Relaxed structures from a DFT study of these cases:
- RuO4 adsorbed on TiN(111), with a full layer of NH in the places of the next N
- the reaction N-H* + RuO4 → N* and (RuO4·H)* on TiN(111), with a full layer of NH in the places of the next N
- the reaction N-H* + RuO4 → N-RuO3(OH)* on TiN(111), with a full layer of NH in the places of the next N

They can include metastable forms and reference structures, such as a clean host or a free molecule. Learned potentials proposed many of the starting structures, and made any amorphous part.

A slab (H12N48O16RuTi48), relaxed in r2SCAN+rVV10 with the first 48 atoms held:
125
Lattice="10.3475 0 0 -5.1737 8.9612 0 0 0 27.5" pbc="T T F"
O 1.725 0 6
O 6.898 0 6
O -0.862 1.494 6
O 4.312 1.494 6
O 1.725 2.987 6
O 6.898 2.987 6
O -0.862 4.481 6
O 4.312 4.481 6
O -3.449 5.974 6
O 1.725 5.974 6
O -0.862 7.468 6
O 4.312 7.468 6
Ti 3.449 0 6.95
Ti 8.623 0 6.95
Ti 0.862 1.494 6.95
Ti 6.036 1.494 6.95
Ti -1.725 2.987 6.95
Ti 3.449 2.987 6.95
Ti 0.862 4.481 6.95
Ti 6.036 4.481 6.95
Ti -1.725 5.974 6.95
Ti 3.449 5.974 6.95
Ti -4.312 7.468 6.95
Ti 0.862 7.468 6.95
N 0 0 8.17
N 5.174 0 8.17
N 2.587 1.494 8.17
N 7.761 1.494 8.17
N 0 2.987 8.17
N 5.174 2.987 8.17
N -2.587 4.481 8.17
N 2.587 4.481 8.17
N 0 5.974 8.17
N 5.174 5.974 8.17
N -2.587 7.468 8.17
N 2.587 7.468 8.17
Ti 1.725 0 9.389
Ti 6.898 0 9.389
Ti -0.862 1.494 9.389
Ti 4.312 1.494 9.389
Ti 1.725 2.987 9.389
Ti 6.898 2.987 9.389
Ti -0.862 4.481 9.389
Ti 4.312 4.481 9.389
Ti -3.449 5.974 9.389
Ti 1.725 5.974 9.389
Ti -0.862 7.468 9.389
Ti 4.312 7.468 9.389
N 0.865 1.487 10.61
N 6.034 1.494 10.61
N -1.718 2.978 10.596
N 3.457 3 10.6
N 0.865 4.484 10.61
N 6.036 4.488 10.613
N -1.73 5.979 10.613
N 3.457 5.978 10.613
N -4.31 7.467 10.612
N 0.849 7.468 10.6
N -1.73 8.958 10.613
N 3.455 8.957 10.609
Ti 2.612 1.533 11.8
Ti 7.773 1.491 11.82
Ti -0.001 2.977 11.82
Ti 5.173 3.004 11.829
Ti -2.563 4.444 11.798
Ti 2.602 4.488 11.835
Ti -0.011 5.985 11.829
Ti 2.543 7.468 11.799
Ti -0.01 8.954 11.834
Ti 5.199 6.017 11.884
Ti -2.633 7.469 11.883
Ti -5.149 8.923 11.873
N 1.744 0.035 13.021
N -0.86 1.492 13.031
N 4.303 1.493 13.047
N 1.73 2.988 13.041
N 6.9 2.991 13.04
N -0.865 4.482 13.041
N -3.425 5.934 13.022
N 1.732 5.983 13.047
N 4.274 7.47 13.021
N 1.723 8.958 13.042
N 4.319 4.489 13.053
N -0.871 7.467 13.053
Ti 0.881 1.466 14.229
Ti 3.467 8.933 14.229
Ti 6.038 1.493 14.284
Ti -1.72 2.982 14.298
Ti 3.456 2.991 14.324
Ti 0.865 4.481 14.284
Ti 6.051 4.538 14.266
Ti -1.779 5.992 14.265
Ti 3.502 6.02 14.268
Ti 0.859 7.465 14.323
Ti -1.787 8.94 14.267
N 5.17 0.003 15.334
N 2.583 1.498 15.341
N 7.753 1.499 15.327
N 0.001 2.998 15.327
N 5.18 2.983 15.336
N -2.58 4.471 15.338
N 2.588 4.488 15.334
N 0.003 5.968 15.336
N 2.588 7.475 15.341
N -0.088 0.157 15.472
N 5.154 5.889 15.496
N -2.501 7.445 15.495
Ti -4.381 7.592 16.236
H 5.153 0.071 16.347
H -0.402 0.7 16.283
H 7.778 1.448 16.343
H 0.034 2.951 16.343
H 5.248 2.961 16.349
H 2.537 4.536 16.347
H 4.813 5.405 16.328
H -0.012 5.9 16.349
H -1.911 7.498 16.327
H 2.511 1.388 16.351
H -2.58 4.473 16.354
H 2.717 7.484 16.351
O 4.786 7.278 17.724
O -3.514 8.454 17.724
O -0.643 1.115 18.403
Ru -4.988 8.651 18.863
O -4.673 8.121 20.422

A slab (H12N48O16RuTi48), relaxed in r2SCAN+rVV10 with the first 48 atoms held:
125
Lattice="10.3475 0 0 -5.1737 8.9612 0 0 0 27.5" pbc="T T F"
O 1.725 0 6
O 6.898 0 6
O -0.862 1.494 6
O 4.312 1.494 6
O 1.725 2.987 6
O 6.898 2.987 6
O -0.862 4.481 6
O 4.312 4.481 6
O -3.449 5.974 6
O 1.725 5.974 6
O -0.862 7.468 6
O 4.312 7.468 6
Ti 3.449 0 6.95
Ti 8.623 0 6.95
Ti 0.862 1.494 6.95
Ti 6.036 1.494 6.95
Ti -1.725 2.987 6.95
Ti 3.449 2.987 6.95
Ti 0.862 4.481 6.95
Ti 6.036 4.481 6.95
Ti -1.725 5.974 6.95
Ti 3.449 5.974 6.95
Ti -4.312 7.468 6.95
Ti 0.862 7.468 6.95
N 0 0 8.17
N 5.174 0 8.17
N 2.587 1.494 8.17
N 7.761 1.494 8.17
N 0 2.987 8.17
N 5.174 2.987 8.17
N -2.587 4.481 8.17
N 2.587 4.481 8.17
N 0 5.974 8.17
N 5.174 5.974 8.17
N -2.587 7.468 8.17
N 2.587 7.468 8.17
Ti 1.725 0 9.389
Ti 6.898 0 9.389
Ti -0.862 1.494 9.389
Ti 4.312 1.494 9.389
Ti 1.725 2.987 9.389
Ti 6.898 2.987 9.389
Ti -0.862 4.481 9.389
Ti 4.312 4.481 9.389
Ti -3.449 5.974 9.389
Ti 1.725 5.974 9.389
Ti -0.862 7.468 9.389
Ti 4.312 7.468 9.389
N 0.865 1.489 10.612
N 6.036 1.494 10.609
N -1.718 2.978 10.599
N 3.458 3.002 10.604
N 0.862 4.483 10.61
N 6.035 4.488 10.615
N -1.736 5.979 10.612
N 3.459 5.976 10.612
N -4.309 7.469 10.615
N 0.849 7.468 10.598
N -1.732 8.96 10.613
N 3.461 8.955 10.607
Ti 2.612 1.537 11.808
Ti 7.78 1.48 11.807
Ti 0 2.979 11.835
Ti 5.183 2.993 11.829
Ti 7.778 4.444 11.805
Ti 2.592 4.493 11.826
Ti -0.026 5.986 11.815
Ti 2.549 7.463 11.791
Ti -0.012 8.954 11.832
Ti 5.2 6.015 11.88
Ti -2.629 7.476 11.888
Ti -5.141 8.931 11.879
N 1.743 0.028 13.037
N 6.9 0.002 13.029
N -0.859 1.491 13.041
N 4.309 1.496 13.048
N 1.73 2.987 13.047
N 6.904 2.991 13.04
N -0.863 4.485 13.043
N -3.417 5.928 13.013
N 1.728 5.981 13.032
N 4.254 7.469 13
N 4.32 4.495 13.051
N -0.867 7.468 13.05
Ti -1.753 5.979 14.249
Ti 3.471 8.936 14.221
Ti 3.412 -0.001 14.262
Ti 0.881 1.452 14.258
Ti 6.034 1.507 14.289
Ti 3.451 3.006 14.304
Ti 8.622 2.97 14.303
Ti 0.873 4.479 14.288
Ti 6.027 4.589 14.335
Ti 3.538 6.027 14.332
Ti 0.858 7.466 14.293
N 5.186 0.003 15.331
N 2.592 1.503 15.343
N 7.754 1.49 15.331
N -0.002 2.99 15.33
N 5.178 2.982 15.332
N -2.578 4.478 15.346
N 2.574 4.484 15.332
N 0.009 5.971 15.332
N 2.578 7.478 15.325
N 5.132 5.907 15.394
N 10.279 0.105 15.486
N -2.454 7.465 15.53
Ti 6.012 7.431 16.035
H 5.224 0.048 16.346
H 9.93 0.54 16.343
H 7.742 1.349 16.34
H 0.055 3 16.344
H 5.21 3.019 16.347
H 2.621 4.628 16.34
H 0.044 5.929 16.346
H 2.594 7.594 16.34
H 2.586 1.51 16.358
H -2.558 4.468 16.361
H -1.871 7.467 16.368
H 4.471 5.588 17.305
O 5.807 7.432 17.805
O 3.786 5.747 17.987
O 3.168 8.593 18.12
Ru 4.188 7.396 18.826
O 4.479 7.241 20.472

A slab (H12N48O16RuTi48), relaxed in r2SCAN+rVV10 with the first 48 atoms held:
125
Lattice="10.3475 0 0 -5.1737 8.9612 0 0 0 27.5" pbc="T T F"
O 1.725 0 6
O 6.898 0 6
O -0.862 1.494 6
O 4.312 1.494 6
O 1.725 2.987 6
O 6.898 2.987 6
O -0.862 4.481 6
O 4.312 4.481 6
O -3.449 5.974 6
O 1.725 5.974 6
O -0.862 7.468 6
O 4.312 7.468 6
Ti 3.449 0 6.95
Ti 8.623 0 6.95
Ti 0.862 1.494 6.95
Ti 6.036 1.494 6.95
Ti -1.725 2.987 6.95
Ti 3.449 2.987 6.95
Ti 0.862 4.481 6.95
Ti 6.036 4.481 6.95
Ti -1.725 5.974 6.95
Ti 3.449 5.974 6.95
Ti -4.312 7.468 6.95
Ti 0.862 7.468 6.95
N 0 0 8.17
N 5.174 0 8.17
N 2.587 1.494 8.17
N 7.761 1.494 8.17
N 0 2.987 8.17
N 5.174 2.987 8.17
N -2.587 4.481 8.17
N 2.587 4.481 8.17
N 0 5.974 8.17
N 5.174 5.974 8.17
N -2.587 7.468 8.17
N 2.587 7.468 8.17
Ti 1.725 0 9.389
Ti 6.898 0 9.389
Ti -0.862 1.494 9.389
Ti 4.312 1.494 9.389
Ti 1.725 2.987 9.389
Ti 6.898 2.987 9.389
Ti -0.862 4.481 9.389
Ti 4.312 4.481 9.389
Ti -3.449 5.974 9.389
Ti 1.725 5.974 9.389
Ti -0.862 7.468 9.389
Ti 4.312 7.468 9.389
N 3.455 0.011 10.599
N 8.616 0.005 10.61
N 0.861 1.499 10.602
N 6.032 1.504 10.62
N 3.461 2.989 10.62
N 8.6 2.985 10.606
N 0.87 4.477 10.61
N 6.031 4.471 10.619
N -1.718 5.986 10.598
N 3.459 5.953 10.606
N -4.304 7.479 10.599
N 0.868 7.469 10.602
Ti -0.001 0.012 11.816
Ti 5.233 0.009 11.847
Ti 2.565 1.549 11.847
Ti -0.053 2.986 11.796
Ti -2.578 4.52 11.799
Ti 0.011 5.979 11.816
Ti 5.204 6.002 11.799
Ti 2.613 7.421 11.796
Ti -2.568 7.5 11.804
Ti 7.713 1.501 11.886
Ti 5.147 2.94 11.941
Ti 2.617 4.443 11.886
N 4.277 1.433 12.943
N 1.739 0.015 13.026
N -0.863 1.505 13.036
N 1.677 2.998 13.02
N 6.901 3.024 13.045
N -0.866 4.484 13.035
N 4.342 4.501 13.045
N 1.735 5.979 13.036
N 6.896 5.971 13.031
N -0.856 7.488 13.026
N 4.316 7.466 13.035
N 1.758 8.925 13.02
Ti 3.513 0.111 14.205
Ti 0.875 1.539 14.249
Ti 0.896 7.502 14.249
Ti 8.595 0.012 14.251
Ti 8.582 2.991 14.27
Ti 5.97 4.366 14.31
Ti 0.887 4.463 14.251
Ti 3.473 5.941 14.27
Ti -1.721 5.994 14.294
Ti -4.295 7.481 14.294
N 0.01 3.001 15.324
N -2.573 4.502 15.316
N -0.012 5.99 15.306
N 5.186 5.997 15.316
N -2.585 7.47 15.302
N 2.594 7.483 15.324
N -5.154 8.959 15.306
N 2.525 1.373 15.455
N 7.962 1.501 15.519
N 2.493 4.659 15.519
N -0.073 8.848 15.455
N 5.288 3.186 15.79
Ti 6.121 1.355 16.223
Ti 3.287 2.991 16.222
H 2.301 0.844 16.302
H 8.567 1.475 16.339
H 0.036 3.037 16.34
H -2.552 4.534 16.331
H 2.169 5.17 16.339
H -0.007 5.973 16.323
H 5.202 6.031 16.331
H 2.612 7.524 16.34
H -2.538 7.552 16.316
H -0.42 8.389 16.302
H 5.176 8.954 16.323
H 5.576 3.684 16.644
O 6.313 0.884 17.861
O 2.784 2.923 17.862
O 3.616 0.285 18.273
Ru 4.467 1.767 18.335
O 5.237 3.09 19.056

A slab (H12N48O16RuTi48), relaxed in r2SCAN+rVV10 with the first 48 atoms held:
125
Lattice="10.3475 0 0 -5.1737 8.9612 0 0 0 27.5" pbc="T T F"
O 1.725 0 6
O 6.898 0 6
O -0.862 1.494 6
O 4.312 1.494 6
O 1.725 2.987 6
O 6.898 2.987 6
O -0.862 4.481 6
O 4.312 4.481 6
O -3.449 5.974 6
O 1.725 5.974 6
O -0.862 7.468 6
O 4.312 7.468 6
Ti 3.449 0 6.95
Ti 8.623 0 6.95
Ti 0.862 1.494 6.95
Ti 6.036 1.494 6.95
Ti -1.725 2.987 6.95
Ti 3.449 2.987 6.95
Ti 0.862 4.481 6.95
Ti 6.036 4.481 6.95
Ti -1.725 5.974 6.95
Ti 3.449 5.974 6.95
Ti -4.312 7.468 6.95
Ti 0.862 7.468 6.95
N 0 0 8.17
N 5.174 0 8.17
N 2.587 1.494 8.17
N 7.761 1.494 8.17
N 0 2.987 8.17
N 5.174 2.987 8.17
N -2.587 4.481 8.17
N 2.587 4.481 8.17
N 0 5.974 8.17
N 5.174 5.974 8.17
N -2.587 7.468 8.17
N 2.587 7.468 8.17
Ti 1.725 0 9.389
Ti 6.898 0 9.389
Ti -0.862 1.494 9.389
Ti 4.312 1.494 9.389
Ti 1.725 2.987 9.389
Ti 6.898 2.987 9.389
Ti -0.862 4.481 9.389
Ti 4.312 4.481 9.389
Ti -3.449 5.974 9.389
Ti 1.725 5.974 9.389
Ti -0.862 7.468 9.389
Ti 4.312 7.468 9.389
N 3.453 0.007 10.6
N 8.617 0.003 10.611
N 0.86 1.497 10.603
N 6.033 1.503 10.619
N 3.459 2.99 10.619
N 8.603 2.984 10.605
N 0.868 4.477 10.612
N 6.033 4.475 10.617
N -1.716 5.987 10.596
N 3.456 5.955 10.605
N -4.304 7.481 10.597
N 0.867 7.467 10.603
Ti -0.001 0.012 11.825
Ti 5.237 0.007 11.846
Ti 2.562 1.552 11.846
Ti -0.052 2.981 11.803
Ti -2.569 4.515 11.797
Ti 0.011 5.979 11.825
Ti 5.195 6.007 11.797
Ti 2.608 7.42 11.803
Ti -2.575 7.488 11.813
Ti 7.711 1.506 11.891
Ti 5.145 2.937 11.934
Ti 2.622 4.444 11.891
N 4.279 1.438 12.942
N 1.738 0.019 13.028
N -0.864 1.504 13.043
N 1.682 2.998 13.028
N 6.903 3.014 13.039
N -0.867 4.484 13.04
N 4.333 4.498 13.039
N 1.735 5.978 13.043
N 6.896 5.97 13.036
N -0.853 7.489 13.028
N 4.317 7.465 13.04
N 1.756 8.93 13.028
Ti 8.604 0 14.239
Ti 3.509 0.105 14.181
Ti 6.011 4.437 14.223
Ti 0.872 4.464 14.239
Ti 0.873 1.537 14.256
Ti 8.588 3.002 14.262
Ti -1.717 6.003 14.302
Ti 3.479 5.951 14.262
Ti -4.289 7.489 14.302
Ti 0.895 7.499 14.255
N 0.022 0 15.318
N -0.003 3 15.33
N -2.579 4.499 15.32
N -0.011 5.994 15.318
N 5.186 5.99 15.32
N -2.582 7.477 15.303
N 2.6 7.471 15.329
N 2.534 1.394 15.459
N -0.06 8.865 15.458
N 7.953 1.485 15.558
N 2.484 4.643 15.558
N 5.269 3.152 15.696
Ti 6.109 1.411 16.105
Ti 3.341 3.009 16.106
H 2.426 0.829 16.317
H 0.006 3.059 16.343
H -2.561 4.557 16.333
H -0.021 5.995 16.334
H 5.227 6.035 16.333
H 2.646 7.508 16.343
H -2.497 7.623 16.311
H -0.494 8.486 16.314
H -5.145 8.954 16.335
H 8.585 1.5 16.358
H 2.181 5.198 16.357
H 5.56 3.655 16.544
O 5.845 1.355 17.835
O 3.424 2.755 17.835
O -1.778 8.871 17.854
Ru 4.14 1.2 18.81
O 4.162 1.25 20.475

A slab (H12N48O16RuTi48), relaxed in r2SCAN+rVV10 with the first 48 atoms held:
125
Lattice="10.3475 0 0 -5.1737 8.9612 0 0 0 27.5" pbc="T T F"
O 1.725 0 6
O 6.898 0 6
O -0.862 1.494 6
O 4.312 1.494 6
O 1.725 2.987 6
O 6.898 2.987 6
O -0.862 4.481 6
O 4.312 4.481 6
O -3.449 5.974 6
O 1.725 5.974 6
O -0.862 7.468 6
O 4.312 7.468 6
Ti 3.449 0 6.95
Ti 8.623 0 6.95
Ti 0.862 1.494 6.95
Ti 6.036 1.494 6.95
Ti -1.725 2.987 6.95
Ti 3.449 2.987 6.95
Ti 0.862 4.481 6.95
Ti 6.036 4.481 6.95
Ti -1.725 5.974 6.95
Ti 3.449 5.974 6.95
Ti -4.312 7.468 6.95
Ti 0.862 7.468 6.95
N 0 0 8.17
N 5.174 0 8.17
N 2.587 1.494 8.17
N 7.761 1.494 8.17
N 0 2.987 8.17
N 5.174 2.987 8.17
N -2.587 4.481 8.17
N 2.587 4.481 8.17
N 0 5.974 8.17
N 5.174 5.974 8.17
N -2.587 7.468 8.17
N 2.587 7.468 8.17
Ti 1.725 0 9.389
Ti 6.898 0 9.389
Ti -0.862 1.494 9.389
Ti 4.312 1.494 9.389
Ti 1.725 2.987 9.389
Ti 6.898 2.987 9.389
Ti -0.862 4.481 9.389
Ti 4.312 4.481 9.389
Ti -3.449 5.974 9.389
Ti 1.725 5.974 9.389
Ti -0.862 7.468 9.389
Ti 4.312 7.468 9.389
N 3.451 0.003 10.61
N 8.623 0 10.611
N 0.864 1.494 10.611
N 6.037 1.494 10.611
N -1.723 2.986 10.611
N 3.449 2.989 10.611
N 0.862 4.481 10.612
N 6.036 4.48 10.609
N -1.723 5.975 10.608
N 3.447 5.975 10.61
N -4.311 7.469 10.609
N 0.863 7.469 10.611
Ti 0 0.003 11.831
Ti 5.175 0.005 11.834
Ti 2.59 1.497 11.834
Ti 7.764 1.491 11.833
Ti 0.002 2.985 11.834
Ti 5.174 2.988 11.831
Ti -2.586 4.481 11.822
Ti 2.584 4.483 11.835
Ti 0.002 5.976 11.831
Ti 5.174 5.976 11.823
Ti -2.585 7.47 11.822
Ti 2.584 7.469 11.834
N 1.725 0.003 13.046
N 6.899 2.985 13.045
N -0.86 4.481 13.046
N 4.311 4.48 13.046
N -3.448 5.975 13.038
N -0.86 7.47 13.046
N 4.31 7.47 13.046
N 6.899 0.001 13.058
N -0.861 1.492 13.056
N 4.313 1.497 13.057
N 1.725 2.988 13.058
N 1.722 5.975 13.057
Ti 8.628 0.007 14.305
Ti 0.859 1.495 14.304
Ti 6.032 1.496 14.304
Ti -1.727 2.994 14.286
Ti 3.455 2.984 14.305
Ti 0.865 4.487 14.306
Ti 6.037 4.485 14.281
Ti -1.727 5.975 14.281
Ti 3.457 5.976 14.288
Ti -4.309 7.468 14.28
Ti 0.865 7.463 14.305
Ti -1.726 8.956 14.289
N -2.586 4.481 15.329
N 5.174 5.975 15.33
N -2.586 7.469 15.33
N 2.586 1.49 15.355
N 7.759 1.5 15.355
N -0.002 2.992 15.354
N 5.178 2.992 15.354
N 2.593 4.482 15.354
N -0.004 5.975 15.354
N 2.593 7.469 15.355
N -5.17 8.958 15.354
N -0.002 8.958 15.355
H 7.733 4.489 16.347
H 5.206 5.994 16.349
H -2.596 7.442 16.349
H 2.59 1.466 16.37
H 7.762 1.527 16.37
H -0.028 3.002 16.37
H 5.256 3.118 16.363
H 2.612 4.5 16.37
H -0.158 5.977 16.362
H 2.613 7.454 16.37
H -5.098 8.834 16.362
H -0.024 8.95 16.371
O 6.172 4.531 18.035
O -1.811 6.005 18.037
O 6.078 7.315 18.032
Ru -3.419 5.951 18.657
O -3.423 5.952 20.353

A slab (H12N48O16RuTi48), relaxed in r2SCAN+rVV10 with the first 48 atoms held:
125
Lattice="10.3475 0 0 -5.1737 8.9612 0 0 0 27.5" pbc="T T F"
O 1.725 0 6
O 6.898 0 6
O -0.862 1.494 6
O 4.312 1.494 6
O 1.725 2.987 6
O 6.898 2.987 6
O -0.862 4.481 6
O 4.312 4.481 6
O -3.449 5.974 6
O 1.725 5.974 6
O -0.862 7.468 6
O 4.312 7.468 6
Ti 3.449 0 6.95
Ti 8.623 0 6.95
Ti 0.862 1.494 6.95
Ti 6.036 1.494 6.95
Ti -1.725 2.987 6.95
Ti 3.449 2.987 6.95
Ti 0.862 4.481 6.95
Ti 6.036 4.481 6.95
Ti -1.725 5.974 6.95
Ti 3.449 5.974 6.95
Ti -4.312 7.468 6.95
Ti 0.862 7.468 6.95
N 0 0 8.17
N 5.174 0 8.17
N 2.587 1.494 8.17
N 7.761 1.494 8.17
N 0 2.987 8.17
N 5.174 2.987 8.17
N -2.587 4.481 8.17
N 2.587 4.481 8.17
N 0 5.974 8.17
N 5.174 5.974 8.17
N -2.587 7.468 8.17
N 2.587 7.468 8.17
Ti 1.725 0 9.389
Ti 6.898 0 9.389
Ti -0.862 1.494 9.389
Ti 4.312 1.494 9.389
Ti 1.725 2.987 9.389
Ti 6.898 2.987 9.389
Ti -0.862 4.481 9.389
Ti 4.312 4.481 9.389
Ti -3.449 5.974 9.389
Ti 1.725 5.974 9.389
Ti -0.862 7.468 9.389
Ti 4.312 7.468 9.389
N 0.865 1.489 10.612
N 6.036 1.494 10.609
N -1.718 2.978 10.599
N 3.458 3.002 10.604
N 0.862 4.483 10.61
N 6.035 4.487 10.615
N -1.737 5.979 10.612
N 3.459 5.976 10.612
N -4.309 7.468 10.615
N 0.849 7.468 10.598
N -1.732 8.96 10.613
N 3.461 8.955 10.607
Ti 2.612 1.537 11.808
Ti 7.781 1.48 11.807
Ti 0 2.979 11.835
Ti 5.183 2.993 11.83
Ti 7.778 4.444 11.805
Ti 2.592 4.493 11.826
Ti -0.026 5.987 11.815
Ti 2.548 7.462 11.791
Ti -0.012 8.954 11.832
Ti 5.2 6.015 11.881
Ti -2.629 7.476 11.888
Ti -5.141 8.931 11.879
N 1.743 0.028 13.036
N 6.9 0.002 13.029
N -0.86 1.492 13.041
N 4.309 1.496 13.048
N 1.73 2.987 13.047
N 6.904 2.991 13.04
N -0.863 4.485 13.043
N -3.417 5.928 13.014
N 1.728 5.981 13.032
N 4.254 7.469 13
N 4.32 4.495 13.052
N -0.867 7.468 13.05
Ti -1.753 5.979 14.249
Ti 3.471 8.936 14.22
Ti 3.413 0 14.261
Ti 0.881 1.452 14.257
Ti 6.034 1.507 14.289
Ti 3.451 3.005 14.304
Ti 8.621 2.97 14.303
Ti 0.873 4.479 14.288
Ti 6.027 4.589 14.336
Ti 3.539 6.027 14.334
Ti 0.858 7.466 14.293
N 5.186 0.003 15.331
N 2.592 1.503 15.343
N 7.755 1.49 15.331
N -0.002 2.99 15.329
N 5.178 2.982 15.332
N -2.578 4.478 15.346
N 2.574 4.485 15.332
N 0.009 5.971 15.332
N 2.577 7.479 15.325
N 5.131 5.907 15.396
N 10.28 0.106 15.485
N -2.454 7.465 15.53
Ti 6.012 7.432 16.035
H 5.224 0.048 16.346
H 9.928 0.539 16.342
H 7.745 1.347 16.34
H 0.054 2.999 16.344
H 5.211 3.017 16.347
H 2.617 4.626 16.341
H 0.044 5.928 16.346
H 2.594 7.591 16.34
H 2.585 1.508 16.358
H -2.557 4.467 16.361
H -1.871 7.467 16.368
H 4.459 5.607 17.318
O 5.81 7.439 17.806
O 3.77 5.781 17.994
O 3.187 8.634 18.113
Ru 4.191 7.427 18.827
O 4.476 7.275 20.474

A slab (H12N48O16RuTi48, net moment 0.9 μB), relaxed in r2SCAN+rVV10 with the first 48 atoms held:
125
Lattice="10.3475 0 0 -5.1737 8.9612 0 0 0 27.5" pbc="T T F"
O 1.725 0 6
O 6.898 0 6
O -0.862 1.494 6
O 4.312 1.494 6
O 1.725 2.987 6
O 6.898 2.987 6
O -0.862 4.481 6
O 4.312 4.481 6
O -3.449 5.974 6
O 1.725 5.974 6
O -0.862 7.468 6
O 4.312 7.468 6
Ti 3.449 0 6.95
Ti 8.623 0 6.95
Ti 0.862 1.494 6.95
Ti 6.036 1.494 6.95
Ti -1.725 2.987 6.95
Ti 3.449 2.987 6.95
Ti 0.862 4.481 6.95
Ti 6.036 4.481 6.95
Ti -1.725 5.974 6.95
Ti 3.449 5.974 6.95
Ti -4.312 7.468 6.95
Ti 0.862 7.468 6.95
N 0 0 8.17
N 5.174 0 8.17
N 2.587 1.494 8.17
N 7.761 1.494 8.17
N 0 2.987 8.17
N 5.174 2.987 8.17
N -2.587 4.481 8.17
N 2.587 4.481 8.17
N 0 5.974 8.17
N 5.174 5.974 8.17
N -2.587 7.468 8.17
N 2.587 7.468 8.17
Ti 1.725 0 9.389
Ti 6.898 0 9.389
Ti -0.862 1.494 9.389
Ti 4.312 1.494 9.389
Ti 1.725 2.987 9.389
Ti 6.898 2.987 9.389
Ti -0.862 4.481 9.389
Ti 4.312 4.481 9.389
Ti -3.449 5.974 9.389
Ti 1.725 5.974 9.389
Ti -0.862 7.468 9.389
Ti 4.312 7.468 9.389
N 0.865 1.488 10.61
N 6.036 1.493 10.609
N -1.719 2.978 10.599
N 3.46 3.003 10.605
N 0.862 4.484 10.609
N 6.035 4.487 10.616
N -1.737 5.979 10.611
N 3.46 5.975 10.612
N -4.309 7.466 10.615
N 0.849 7.468 10.6
N -1.732 8.959 10.612
N 3.46 8.953 10.607
Ti 2.611 1.536 11.803
Ti 7.78 1.473 11.802
Ti 0.004 2.981 11.828
Ti 5.186 2.993 11.832
Ti 7.776 4.444 11.807
Ti 2.588 4.495 11.821
Ti -0.029 5.984 11.814
Ti 2.55 7.46 11.791
Ti -0.015 8.955 11.835
Ti 5.202 6.011 11.884
Ti -2.627 7.477 11.886
Ti -5.14 8.929 11.872
N 1.746 0.032 13.029
N 6.901 0.001 13.032
N -0.86 1.49 13.032
N 4.311 1.496 13.049
N 1.73 2.989 13.042
N 6.902 2.989 13.038
N -0.863 4.485 13.042
N -3.419 5.927 13.018
N 1.727 5.978 13.03
N 4.25 7.469 12.997
N 4.321 4.497 13.055
N -0.866 7.467 13.051
Ti 3.475 8.933 14.232
Ti 3.412 0.001 14.263
Ti 0.875 1.446 14.255
Ti 6.045 1.513 14.306
Ti 3.452 2.999 14.293
Ti 8.621 2.976 14.29
Ti 0.866 4.474 14.294
Ti -1.753 5.989 14.253
Ti 3.545 6.022 14.346
Ti 0.862 7.467 14.297
Ti 6.021 4.609 14.37
N 5.184 0.005 15.327
N 2.589 1.505 15.339
N 7.757 1.498 15.323
N -0.004 2.989 15.325
N 5.177 2.982 15.332
N -2.576 4.481 15.344
N 2.572 4.482 15.331
N 0.012 5.973 15.333
N 2.578 7.483 15.324
N 5.118 5.905 15.414
N -0.067 0.115 15.452
N -2.453 7.47 15.529
Ti 6.006 7.464 16.046
H 5.228 0.045 16.342
H 9.926 0.531 16.341
H 7.877 1.371 16.332
H -0.002 2.92 16.34
H 5.205 3.028 16.347
H 2.584 4.551 16.345
H 0.045 5.923 16.347
H 2.637 7.43 16.35
H 2.555 1.503 16.354
H -2.535 4.449 16.358
H -1.874 7.477 16.369
H 4.023 6.241 17.639
O 5.818 7.599 17.788
O 9.12 0.757 17.91
O 3.357 6.807 18.068
Ru 4.322 8.277 18.846
O 4.459 8.316 20.511
